Relaxed structures from a DFT study of a Si dangling bond (backed by two Si and one Ge) near the interface of HfO2/SiO2 on Si0.5Ge0.5(001) strained to Si

They can include metastable forms and reference structures, such as a clean host or a free molecule. Learned potentials proposed many of the starting structures, and made any amorphous part.

A reaction's end (Ge40H5Hf33O130Si82, net moment 1 μB), relaxed in r2SCAN:
290
Lattice="10.8885 0 0 0 10.8885 0 1.0953 -0.3708 38.3968" pbc="T T T"
O 2.828 2.762 0.009
O 8.188 8.253 0.014
Si 9.441 9.278 0.134
Si 4.026 3.863 0.158
Si 4.029 9.43 0.242
Si 1.592 1.734 0.269
Si 7.194 7.007 0.324
Si 1.951 7.053 0.253
Si 7.423 1.712 0.43
Si 9.066 3.45 0.413
H 9.636 5.866 0.423
Si 2.84 0.101 1.5
Si 5.644 2.755 1.535
Si 8.522 5.503 1.476
Si 0.174 8.102 1.451
Si 8.468 0.015 1.605
Si 3.014 5.486 1.582
Ge 5.577 8.204 1.555
Ge 0.054 2.766 1.684
Si 4.25 1.4 2.919
Ge 1.535 9.521 2.877
Ge 7.008 4.113 2.991
Ge 1.526 4.198 2.973
Ge 4.298 6.827 3.048
Si 9.756 6.83 3.003
Ge 6.999 9.578 2.965
Ge 9.744 1.3 3.13
Si 5.579 0.033 4.346
Si 2.901 2.754 4.307
Si 8.367 8.179 4.346
Si 8.369 2.749 4.411
Si 0.17 5.498 4.428
Si 2.912 8.229 4.361
Ge 5.679 5.478 4.46
Ge 0.262 10.831 4.464
Ge 1.61 1.416 5.813
Ge 6.976 1.373 5.754
Ge 4.208 4.097 5.779
Si 9.72 4.105 5.802
Ge 1.571 6.854 5.773
Ge 7.054 6.871 5.849
Ge 9.677 9.514 5.814
Si 4.265 9.56 5.778
Si 2.949 0.027 7.2
Si 8.355 0.046 7.179
Ge 5.614 2.743 7.185
Si 11.057 2.74 7.195
Si 2.92 5.51 7.189
Si 8.393 5.452 7.212
Si 5.605 8.205 7.198
Ge 11.071 8.165 7.23
Ge 4.268 1.389 8.637
Si 9.697 1.378 8.58
Ge 1.566 4.122 8.568
Ge 6.994 4.117 8.61
Si 4.272 6.826 8.594
Ge 1.566 9.569 8.612
Ge 7.022 9.554 8.583
Ge 9.696 6.81 8.661
Ge 5.68 0.034 10.039
Si 11.003 -0.004 9.973
Si 8.343 2.71 9.982
Si 2.948 2.82 9.997
Si 5.598 5.465 10.001
Si 2.945 8.184 9.984
Si 8.357 8.212 10.037
Ge 11.09 5.444 10.06
Ge 1.549 1.385 11.242
Ge 9.629 4.079 11.414
Ge 6.974 6.821 11.396
Ge 1.592 6.864 11.433
Ge 4.302 9.528 11.414
Ge 7.037 1.4 11.505
Si 4.3 4.129 11.453
Si 9.685 9.554 11.451
Si 2.926 0.099 12.649
Ge 11.048 2.651 12.713
Si 2.975 5.522 12.827
Si 8.307 5.48 12.822
Si 11.057 8.199 12.808
Si 8.338 -0.039 12.921
Si 5.624 2.758 12.882
Ge 5.669 8.183 12.915
Ge 1.553 4.085 14.024
Ge 1.619 9.62 14.042
Si 4.245 1.324 14.161
Si 9.696 6.831 14.171
Ge 9.746 1.297 14.263
Ge 6.969 4.132 14.316
Ge 4.209 6.887 14.383
Ge 7.032 9.533 14.483
Si 2.64 2.518 15.377
Si 10.9 5.232 15.358
Si 0.546 0.199 15.522
Si 8.704 2.989 15.5
Si 3.266 8.799 15.534
Si 5.054 10.449 15.522
Si 5.844 5.778 15.658
Si 8.26 7.841 15.773
O 1.568 1.408 15.927
O 9.817 4.118 15.959
O 7.054 6.788 16.084
H 0.762 5.882 16.453
O 3.101 3.307 16.724
O 8.165 2.222 16.836
H 5.291 0.043 16.914
O 11.209 10.278 16.933
O 2.497 8.686 17.008
O 5.132 5.419 17.075
O 8.951 8.069 17.254
Si 1.298 9.373 17.882
Si 7.876 2.725 18.346
Si 2.615 3.369 18.269
O 6.492 3.56 18.26
O 10.055 5.903 18.328
O 1.09 3.97 18.376
Si 5.325 4.655 18.475
Si 9.812 7.494 18.517
O 11.247 8.24 18.554
O 9.254 3.462 18.825
O 2.699 1.886 18.884
O 3.836 4.205 18.968
Si 10.532 4.484 18.971
O 1.983 10.252 19.053
O 7.477 1.495 19.29
O 5.947 5.589 19.642
Si 2.094 0.765 19.862
O 9.024 7.744 19.945
O 0.596 1.293 20.227
O 6.695 10.072 20.31
O 10.767 4.724 20.542
Si 7.561 0.546 20.582
O 9.158 0.261 20.765
Si 6.415 5.19 21.144
O 2.966 0.595 21.206
Si 10.416 1.039 21.387
O 7.863 4.532 21.396
Si 9.227 7.994 21.542
Hf 6.03 8.802 21.643
O 5.318 4.152 21.775
O 6.417 6.663 21.848
O 10.404 8.95 21.899
O 7.105 1.214 21.973
O 3.289 5.757 21.991
O 10.056 2.421 22.233
Hf 9.751 4.469 22.151
O 4.178 8.232 22.208
O 9.35 6.582 22.395
O 7.892 8.577 22.378
O 2.88 3.145 22.503
Si 3.921 4.365 22.526
O 1.581 7.693 22.477
O 11.066 0.279 22.666
Si 3.045 7.184 22.697
O 5.422 10.28 22.903
Hf 3.178 1.036 23.121
Hf 0.721 9.231 23.446
O 11.323 4.817 23.47
O 2.612 9.955 23.613
Hf 7.617 6.642 23.662
Hf 6.608 0.852 23.863
O 4.933 1.962 23.912
O 1.616 1.812 24.062
O 6.503 5.013 24.145
O 3.87 4.603 24.182
Hf 10.463 1.538 24.289
O 8.437 1.982 24.333
O 8.892 4.868 24.273
O 3.379 7.209 24.372
O 5.913 7.621 24.368
Hf 1.875 3.828 24.5
Hf 4.468 9.195 24.452
O 11.494 7.826 24.984
Hf 10.462 6.031 25.062
O 8.766 7.454 25.115
O 10.664 10.598 25.06
O 6.25 10.149 25.217
Hf 7.534 3.608 25.337
Hf 5.072 5.927 25.311
O 3.745 0.337 25.38
O 11.028 3.076 25.585
O 1.412 5.479 25.793
O 6.611 1.672 25.873
Hf 4.573 2.2 26.05
O 2.746 3.008 26.225
O 5.619 4.012 26.254
Hf 2.187 7.316 26.335
O 3.746 8.772 26.355
O 6.733 6.27 26.648
O 3.791 6.024 26.834
O 9.822 5.992 26.936
O 8.633 9.766 26.85
Hf 6.848 -0.248 27.082
Hf 8.33 7.583 27.111
Hf 10.552 10.416 27.114
O 1.484 0.773 27.172
O 8.028 3.754 27.228
O 1.31 9.116 27.193
Hf 3.049 10.472 27.229
O 9.953 1.449 27.354
Hf 0.968 2.712 27.483
O 4.72 0.885 27.676
O 6.522 8.811 27.878
Hf 6.54 4.911 28.215
O 10.002 7.94 28.349
O 1.974 6.9 28.396
O 7.295 1.129 28.515
O 10.419 3.909 28.528
O 2.27 3.786 28.644
Hf 8.906 2.49 28.7
O 4.935 3.661 28.773
Hf 3.407 5.467 28.818
O 8.054 6.165 28.873
Hf 9.985 5.849 29.079
O 5.254 6.381 29.17
O 2.799 9.718 29.189
O 10.649 10.33 29.198
Hf 0.863 8.507 29.304
Hf 5.627 1.876 29.528
O 0.952 1.863 29.671
O 7.328 3.465 29.725
Hf 5.793 8.321 29.708
O 5.439 10.48 29.981
O 3.757 1.504 30.218
O 11.099 6.931 30.441
Hf 2.383 2.965 30.526
O 9.306 1.876 30.594
O 2.933 5.108 30.704
O 7.411 8.188 30.682
Hf 3.637 10.359 30.841
Hf 10.928 0.485 30.908
O 9.568 4.66 31.068
O 4.43 8.463 31.205
O 0.947 9.357 31.211
O 5.878 2.502 31.56
Hf 7.957 3.24 31.715
O 1.975 0.853 31.924
O 1.082 3.682 31.982
Si 7.739 8.4 32.249
Si 10.603 4.496 32.29
O 3.529 3.376 32.393
O 7.099 4.926 32.384
O 9.2 7.844 32.522
Hf 11.193 7.864 32.468
O 9.907 0.089 32.597
O 2.421 7.208 32.586
O 7.486 9.951 32.603
Si 4.859 2.598 32.836
Hf 2.54 5.179 32.785
O 7.832 1.703 32.948
O 11.261 5.808 32.953
O 3.243 9.833 33.015
O 6.529 7.589 33.071
Si 8.428 0.239 33.23
O 4.29 1.113 33.206
Si 2.777 0.469 33.311
O 4.754 5.94 33.255
Hf 4.087 7.947 33.277
O 9.78 3.579 33.388
Si 6.404 5.935 33.402
O 5.464 3.318 34.17
O 11.226 8.722 34.256
O 1.952 0.765 34.63
O 2.483 5.19 34.746
O 8.267 0.039 34.85
O 7.221 5.832 34.811
Si 10 3.413 35.051
O 3.459 7.608 35.139
O 11.534 2.869 35.376
O 3.508 2.533 35.647
O 8.816 2.467 35.584
O 9.653 4.888 35.602
O 9.302 7.451 35.559
Si 5.133 2.794 35.697
Si 10.794 8.132 35.688
O 6.211 1.56 35.828
Si 1.98 1.944 35.754
Si 8.516 6.05 35.781
Si 2.482 6.446 35.764
Si 7.818 1.208 35.87
O 11.861 6.97 36.038
O 5.463 3.79 36.949
O 10.864 9.206 36.94
O 1.89 1.244 37.214
O 2.897 5.885 37.235
O 7.881 5.991 37.274
O 8.121 0.703 37.366
H 5.736 9.592 37.393
H 10.643 3.442 37.467
O 3.982 7.958 38.229

A reaction's end (Ge40H5Hf33O130Si82, net moment 1 μB), relaxed in r2SCAN:
290
Lattice="10.8885 0 0 0 10.8885 0 1.0953 -0.3708 38.3968" pbc="T T T"
O 2.818 2.749 0.01
O 8.315 8.097 0.052
Si 9.457 9.251 0.145
Si 4.021 3.845 0.17
Si 2.014 7.083 0.237
Si 1.59 1.714 0.279
Si 7.194 6.961 0.349
Si 4.063 9.473 0.265
Si 9.01 3.515 0.45
Si 7.414 1.727 0.454
Si 0.208 8.088 1.428
Si 2.826 0.092 1.53
Si 8.458 -0.002 1.586
Si 5.606 2.718 1.558
Ge 10.923 2.787 1.64
Si 3.023 5.485 1.576
Ge 5.6 8.217 1.554
Si 8.293 5.377 1.651
Si 4.229 1.373 2.946
Si 9.751 6.761 2.916
Ge 1.529 9.496 2.892
Ge 1.525 4.184 2.957
Ge 4.308 6.826 3.041
Ge 7.009 9.576 2.973
Ge 9.735 1.304 3.097
Ge 6.917 4.063 3.052
Si 2.884 2.74 4.313
Si 8.38 8.137 4.299
Si 5.572 0.01 4.361
Si 8.346 2.718 4.413
Si 0.154 5.473 4.402
Si 2.91 8.208 4.364
Ge 0.241 10.824 4.449
Ge 5.625 5.464 4.498
Ge 6.97 1.347 5.766
Ge 1.594 1.395 5.809
Ge 4.171 4.079 5.803
Si 9.707 4.081 5.789
Ge 1.555 6.829 5.76
Ge 7.057 6.853 5.83
Si 4.259 9.536 5.785
Ge 9.664 9.484 5.791
Si 2.939 0.009 7.196
Si 8.343 0.008 7.174
Ge 5.601 2.725 7.186
Si 11.041 2.719 7.189
Si 8.385 5.432 7.202
Si 2.887 5.491 7.2
Ge 11.063 8.15 7.217
Si 5.607 8.181 7.194
Ge 4.256 1.37 8.636
Si 9.684 1.351 8.571
Ge 1.542 4.099 8.574
Ge 6.985 4.1 8.605
Si 4.263 6.805 8.586
Ge 1.556 9.549 8.606
Ge 7.011 9.53 8.587
Ge 9.688 6.793 8.651
Ge 5.668 0.016 10.038
Si 10.994 -0.024 9.968
Si 8.332 2.688 9.973
Si 2.935 2.801 9.996
Si 5.587 5.445 9.996
Si 2.938 8.167 9.978
Si 8.349 8.19 10.035
Ge 11.073 5.428 10.061
Ge 1.538 1.364 11.24
Si 4.29 4.11 11.45
Ge 9.615 4.059 11.411
Ge 1.584 6.847 11.427
Ge 6.963 6.801 11.392
Ge 4.291 9.51 11.412
Si 9.677 9.536 11.447
Ge 7.027 1.383 11.502
Si 2.916 0.081 12.648
Ge 11.038 2.634 12.709
Si 2.967 5.506 12.823
Si 8.294 5.46 12.819
Si 11.05 8.184 12.805
Si 8.33 -0.056 12.917
Si 5.615 2.741 12.879
Ge 5.66 8.166 12.912
Ge 1.544 4.069 14.018
Ge 1.609 9.604 14.042
Si 4.237 1.308 14.157
Si 9.687 6.815 14.164
Ge 9.738 1.282 14.26
Ge 6.958 4.116 14.316
Ge 4.2 6.872 14.381
Ge 7.024 9.517 14.478
Si 2.633 2.506 15.373
Si 10.892 5.218 15.351
Si 0.538 0.187 15.521
Si 8.696 2.974 15.496
Si 3.259 8.785 15.533
Si 5.047 10.434 15.518
Si 5.836 5.766 15.656
Si 8.254 7.827 15.768
O 1.56 1.397 15.924
O 9.81 4.104 15.954
O 7.049 6.774 16.08
H 0.755 5.868 16.447
O 3.096 3.297 16.719
O 8.164 2.21 16.836
H 5.285 0.028 16.91
O 11.205 10.27 16.934
O 2.494 8.68 17.01
O 5.124 5.414 17.075
O 8.947 8.057 17.249
Si 1.294 9.365 17.883
Si 7.875 2.721 18.344
Si 2.613 3.361 18.265
O 6.495 3.562 18.254
O 10.051 5.896 18.326
O 1.09 3.964 18.375
Si 5.323 4.65 18.474
Si 9.808 7.487 18.514
O 11.243 8.231 18.552
O 9.255 3.454 18.824
O 2.696 1.876 18.878
O 3.836 4.192 18.965
Si 10.532 4.477 18.969
O 1.976 10.244 19.057
O 7.471 1.495 19.291
O 5.942 5.585 19.642
Si 2.091 0.76 19.86
O 9.022 7.74 19.943
O 0.594 1.293 20.227
O 6.694 10.072 20.311
O 10.766 4.721 20.54
Si 7.559 0.547 20.582
O 9.156 0.263 20.765
Si 6.414 5.19 21.144
O 2.963 0.596 21.206
Si 10.414 1.041 21.387
O 7.862 4.534 21.396
Si 9.227 7.995 21.538
Hf 6.03 8.803 21.644
O 5.319 4.152 21.779
O 6.416 6.664 21.846
O 10.404 8.951 21.895
O 7.104 1.217 21.972
O 3.29 5.76 21.993
O 10.056 2.423 22.233
Hf 9.751 4.471 22.15
O 4.177 8.236 22.21
O 9.351 6.584 22.394
O 7.893 8.577 22.376
O 2.878 3.149 22.504
Si 3.921 4.368 22.528
O 1.58 7.695 22.479
O 11.063 0.282 22.666
Si 3.045 7.187 22.698
O 5.422 10.283 22.903
Hf 3.176 1.039 23.121
Hf 0.72 9.234 23.445
O 11.323 4.821 23.471
O 2.61 9.958 23.613
Hf 7.618 6.645 23.661
Hf 6.607 0.857 23.861
O 4.932 1.966 23.91
O 1.615 1.816 24.062
O 6.503 5.017 24.147
O 3.871 4.606 24.185
Hf 10.462 1.543 24.289
O 8.436 1.988 24.334
O 8.892 4.872 24.275
O 3.379 7.212 24.373
O 5.913 7.625 24.367
Hf 1.874 3.832 24.501
Hf 4.467 9.199 24.451
O 11.493 7.831 24.984
Hf 10.462 6.035 25.063
O 8.766 7.459 25.115
O 10.663 10.604 25.06
O 6.249 10.155 25.217
Hf 7.534 3.614 25.339
Hf 5.072 5.932 25.312
O 3.744 0.343 25.377
O 11.027 3.081 25.586
O 1.412 5.484 25.794
O 6.61 1.679 25.872
Hf 4.572 2.207 26.046
O 2.745 3.014 26.227
O 5.619 4.018 26.257
Hf 2.187 7.322 26.336
O 3.745 8.779 26.354
O 6.734 6.278 26.65
O 3.791 6.031 26.835
O 8.634 9.774 26.849
O 9.823 6 26.939
Hf 6.85 -0.237 27.08
Hf 8.332 7.591 27.11
Hf 10.552 10.425 27.115
O 1.483 0.782 27.173
O 8.028 3.762 27.231
O 1.309 9.124 27.192
Hf 3.048 10.481 27.225
O 9.953 1.458 27.355
Hf 0.968 2.721 27.485
O 4.718 0.896 27.674
O 6.524 8.821 27.873
Hf 6.541 4.92 28.218
O 1.974 6.908 28.396
O 10.003 7.947 28.35
O 7.295 1.14 28.513
O 10.417 3.919 28.535
O 2.27 3.795 28.646
Hf 8.906 2.497 28.702
O 4.936 3.676 28.78
Hf 3.41 5.475 28.819
O 8.055 6.174 28.878
Hf 9.987 5.859 29.082
O 5.256 6.394 29.172
O 2.797 9.73 29.186
O 10.649 10.338 29.198
Hf 0.863 8.516 29.305
Hf 5.628 1.886 29.531
O 0.948 1.875 29.672
O 7.33 3.474 29.729
Hf 5.8 8.334 29.703
O 5.442 10.498 29.978
O 3.756 1.519 30.216
O 11.099 6.94 30.443
Hf 2.38 2.977 30.531
O 9.303 1.878 30.596
O 2.928 5.12 30.704
O 7.416 8.208 30.682
Hf 3.635 10.377 30.833
Hf 10.926 0.493 30.909
O 9.573 4.657 31.094
O 4.433 8.48 31.192
O 0.948 9.367 31.211
O 5.882 2.504 31.567
Hf 7.96 3.246 31.718
O 1.974 0.869 31.917
O 1.089 3.691 31.999
Si 10.61 4.502 32.316
Si 7.746 8.413 32.25
O 3.538 3.393 32.39
O 7.101 4.929 32.391
O 9.206 7.854 32.522
Hf 11.199 7.874 32.471
O 9.912 0.098 32.604
O 2.431 7.221 32.576
O 7.492 9.962 32.614
Si 4.862 2.608 32.842
Hf 2.549 5.195 32.786
O 7.843 1.714 32.957
O 11.269 5.822 32.963
O 3.242 9.849 33
O 6.536 7.597 33.069
Si 8.436 0.249 33.243
O 4.284 1.128 33.212
Si 2.773 0.483 33.306
O 4.763 5.953 33.256
Hf 4.105 7.966 33.25
O 9.804 3.591 33.43
Si 6.412 5.943 33.408
O 5.458 3.324 34.182
O 11.226 8.725 34.263
O 1.934 0.785 34.616
O 2.495 5.232 34.747
O 7.237 5.837 34.812
O 8.272 0.048 34.862
Si 10 3.411 35.092
O 3.487 7.664 35.115
O 11.516 2.859 35.471
O 8.793 2.48 35.592
O 9.322 7.435 35.572
O 3.496 2.536 35.659
Si 5.125 2.787 35.706
O 9.662 4.881 35.663
Si 2.529 6.499 35.75
Si 10.805 8.138 35.699
O 6.197 1.547 35.825
Si 1.976 1.927 35.778
Si 8.519 6.046 35.801
Si 7.808 1.214 35.882
O 11.914 7.019 36.067
O 10.829 9.214 36.949
O 5.467 3.772 36.963
O 1.917 1.181 37.214
O 3.023 5.945 37.196
O 7.865 5.99 37.286
O 8.113 0.732 37.383
H 5.775 9.662 37.429
H 1.216 4.82 37.647
H 11.363 4.806 37.579
O 4.026 8.003 38.233

A reaction's end (Ge40H5Hf33O130Si82, net moment 1 μB), relaxed in r2SCAN:
290
Lattice="10.8885 0 0 0 10.8885 0 1.0953 -0.3708 38.3968" pbc="T T T"
O 8.311 8.106 0.072
Si 9.452 9.264 0.149
Si 3.998 3.833 0.151
Si 2.035 7.191 0.176
Si 4.08 9.52 0.25
Si 1.587 1.71 0.273
Si 7.206 6.949 0.349
Si 7.465 1.799 0.441
Si 9.121 3.594 0.462
H 1.44 5.185 0.767
Si 0.232 8.122 1.438
Si 2.828 0.099 1.546
Si 2.825 5.401 1.489
Ge 5.561 8.179 1.529
Si 8.438 0.015 1.583
Si 5.629 2.761 1.56
Ge 0.079 2.769 1.704
Si 8.307 5.397 1.688
Si 4.258 1.378 2.947
Si 9.789 6.764 2.925
Ge 1.534 9.516 2.918
Ge 4.22 6.792 2.995
Ge 6.991 9.546 2.955
Ge 9.727 1.287 3.114
Ge 1.553 4.09 3.106
Ge 6.923 4.084 3.079
Si 8.389 8.13 4.295
Si 5.579 -0.01 4.359
Si 2.932 2.678 4.405
Si 8.344 2.715 4.429
Si 0.157 5.46 4.438
Si 2.903 8.201 4.375
Ge 5.581 5.458 4.486
Ge 0.229 10.821 4.474
Ge 6.972 1.329 5.773
Ge 4.192 4.066 5.85
Si 9.702 4.072 5.813
Ge 1.56 6.819 5.782
Ge 7.039 6.845 5.814
Si 4.26 9.525 5.793
Ge 9.659 9.469 5.807
Ge 1.591 1.357 5.857
Si 2.939 -0.026 7.229
Si 8.344 -0.002 7.188
Ge 5.622 2.706 7.213
Si 11.043 2.712 7.211
Si 8.365 5.423 7.206
Si 2.89 5.481 7.223
Ge 11.06 8.136 7.234
Si 5.609 8.174 7.2
Si 9.686 1.34 8.586
Ge 1.542 4.092 8.594
Ge 6.992 4.088 8.629
Si 4.268 6.797 8.6
Ge 1.554 9.524 8.634
Ge 7.009 9.521 8.598
Ge 4.255 1.357 8.651
Ge 9.675 6.781 8.657
Si 10.995 -0.035 9.984
Si 8.339 2.677 9.993
Si 2.936 2.79 10.01
Si 5.588 5.434 10.011
Si 2.94 8.149 9.998
Si 8.347 8.181 10.046
Ge 5.668 0.005 10.052
Ge 11.065 5.42 10.071
Ge 1.539 1.353 11.253
Ge 9.618 4.049 11.428
Ge 1.581 6.833 11.441
Ge 6.964 6.791 11.404
Ge 4.292 9.5 11.426
Ge 7.028 1.372 11.515
Si 4.29 4.1 11.463
Si 9.676 9.525 11.46
Si 2.917 0.071 12.661
Ge 11.042 2.624 12.723
Si 2.966 5.494 12.836
Si 8.295 5.451 12.831
Si 11.051 8.174 12.816
Si 8.331 -0.066 12.93
Si 5.616 2.731 12.891
Ge 5.661 8.157 12.923
Ge 1.545 4.059 14.032
Ge 1.608 9.595 14.055
Si 4.238 1.299 14.169
Si 9.687 6.806 14.174
Ge 9.738 1.273 14.272
Ge 6.958 4.108 14.326
Ge 4.199 6.865 14.388
Ge 7.024 9.508 14.489
Si 2.635 2.496 15.384
Si 10.893 5.21 15.361
Si 0.539 0.179 15.532
Si 8.696 2.968 15.504
Si 3.26 8.777 15.544
Si 5.048 10.425 15.53
Si 5.835 5.759 15.663
Si 8.253 7.819 15.775
O 1.562 1.388 15.936
O 9.81 4.097 15.964
O 7.049 6.765 16.09
H 0.758 5.86 16.455
O 3.099 3.292 16.726
O 8.161 2.205 16.843
H 5.287 0.018 16.922
O 11.204 10.262 16.945
O 2.495 8.672 17.021
O 5.116 5.411 17.078
O 8.948 8.055 17.253
Si 1.294 9.358 17.893
Si 7.871 2.721 18.349
Si 2.613 3.357 18.271
O 6.493 3.564 18.256
O 10.048 5.891 18.325
O 1.088 3.958 18.378
Si 5.318 4.65 18.478
Si 9.807 7.482 18.517
O 11.244 8.223 18.56
O 9.252 3.451 18.829
O 2.698 1.872 18.881
O 3.833 4.191 18.972
Si 10.53 4.474 18.971
O 1.976 10.239 19.066
O 7.461 1.497 19.294
O 5.939 5.589 19.641
Si 2.091 0.757 19.864
O 9.018 7.737 19.943
O 0.595 1.295 20.226
O 6.692 10.072 20.31
O 10.766 4.723 20.541
Si 7.557 0.547 20.582
O 9.155 0.266 20.757
Si 6.412 5.195 21.143
O 2.962 0.596 21.21
Si 10.411 1.044 21.383
O 7.86 4.539 21.394
Si 9.226 7.998 21.537
Hf 6.027 8.807 21.645
O 5.317 4.156 21.776
O 6.414 6.669 21.844
O 10.403 8.956 21.888
O 7.107 1.215 21.974
O 3.287 5.765 21.989
Hf 9.748 4.474 22.149
O 10.051 2.426 22.229
O 4.172 8.241 22.201
O 9.351 6.588 22.393
O 7.892 8.581 22.375
O 2.877 3.153 22.501
Si 3.918 4.372 22.524
O 1.576 7.698 22.475
O 11.057 0.285 22.664
Si 3.042 7.192 22.693
O 5.417 10.29 22.902
Hf 3.176 1.044 23.123
Hf 0.716 9.239 23.441
O 11.32 4.825 23.466
O 2.606 9.962 23.612
Hf 7.617 6.651 23.657
Hf 6.605 0.861 23.862
O 4.933 1.974 23.909
O 1.611 1.821 24.058
O 6.5 5.023 24.14
O 3.867 4.612 24.18
Hf 10.458 1.547 24.285
O 8.433 1.994 24.331
O 8.889 4.878 24.272
O 3.377 7.219 24.368
O 5.91 7.633 24.358
Hf 4.463 9.205 24.448
Hf 1.871 3.837 24.496
O 11.491 7.837 24.98
Hf 10.46 6.041 25.057
O 8.765 7.468 25.108
O 10.658 10.608 25.056
O 6.245 10.161 25.216
Hf 7.532 3.62 25.333
Hf 5.07 5.939 25.304
O 3.741 0.351 25.371
O 11.024 3.088 25.58
O 1.41 5.491 25.79
O 6.609 1.684 25.872
Hf 4.571 2.216 26.044
O 2.743 3.02 26.221
O 5.617 4.026 26.25
Hf 2.184 7.329 26.331
O 3.742 8.786 26.351
O 6.732 6.284 26.639
O 3.79 6.039 26.827
O 8.628 9.784 26.844
O 9.819 6.007 26.931
Hf 6.844 -0.23 27.079
Hf 8.328 7.601 27.102
Hf 10.547 10.432 27.11
O 1.478 0.788 27.163
O 8.026 3.77 27.225
O 1.306 9.131 27.186
Hf 3.043 10.488 27.219
O 9.949 1.466 27.351
Hf 0.965 2.728 27.479
O 4.717 0.9 27.669
O 6.522 8.824 27.867
Hf 6.539 4.928 28.209
O 10 7.959 28.34
O 1.974 6.917 28.392
O 7.295 1.148 28.511
O 10.417 3.927 28.524
O 2.268 3.805 28.637
Hf 8.905 2.508 28.698
O 4.934 3.679 28.766
Hf 3.407 5.484 28.811
O 8.049 6.188 28.867
Hf 9.981 5.868 29.073
O 5.256 6.398 29.163
O 2.788 9.743 29.181
O 10.645 10.348 29.193
Hf 0.859 8.525 29.299
Hf 5.629 1.897 29.524
O 0.95 1.88 29.661
O 7.326 3.482 29.723
Hf 5.803 8.337 29.696
O 5.444 10.499 29.969
O 3.758 1.524 30.211
O 11.094 6.949 30.434
Hf 2.382 2.982 30.518
O 9.304 1.893 30.593
O 2.94 5.122 30.696
O 7.417 8.222 30.681
Hf 3.639 10.383 30.824
Hf 10.925 0.503 30.904
O 9.56 4.68 31.057
O 4.426 8.48 31.175
O 0.936 9.376 31.207
O 5.875 2.52 31.559
Hf 7.955 3.253 31.715
O 1.969 0.88 31.916
O 1.08 3.707 31.964
Si 10.6 4.517 32.275
Si 7.741 8.416 32.252
O 3.523 3.393 32.389
O 7.103 4.936 32.398
O 9.199 7.852 32.523
Hf 11.192 7.882 32.465
O 9.907 0.106 32.596
O 2.42 7.223 32.551
O 7.489 9.962 32.629
Si 4.854 2.615 32.834
Hf 2.536 5.199 32.772
O 7.828 1.715 32.946
O 11.257 5.826 32.944
O 3.242 9.854 32.98
O 6.526 7.601 33.06
Si 8.433 0.256 33.241
O 4.284 1.131 33.203
Hf 4.093 7.967 33.231
Si 2.773 0.486 33.299
O 4.753 5.956 33.253
O 9.787 3.587 33.37
Si 6.402 5.949 33.409
O 5.453 3.331 34.172
O 11.215 8.728 34.26
O 1.949 0.767 34.624
O 2.478 5.239 34.732
O 7.213 5.855 34.823
O 8.287 0.073 34.865
Si 10.005 3.434 35.034
O 3.435 7.687 35.081
O 11.527 2.872 35.381
O 3.495 2.539 35.644
O 8.801 2.519 35.568
O 9.675 4.918 35.567
O 9.288 7.467 35.575
Si 5.124 2.795 35.695
Si 2.493 6.513 35.724
Si 10.782 8.145 35.695
O 6.211 1.568 35.821
Si 1.971 1.94 35.756
Si 8.52 6.055 35.782
Si 7.824 1.25 35.872
O 11.867 6.999 36.053
O 5.452 3.786 36.951
O 10.825 9.215 36.951
O 1.875 1.24 37.217
O 3.001 6.001 37.173
O 7.916 5.949 37.286
O 8.152 0.795 37.377
H 10.687 3.628 37.519
H 5.845 9.767 37.472
O 4.028 8.106 38.109
O 3.98 2.279 38.368
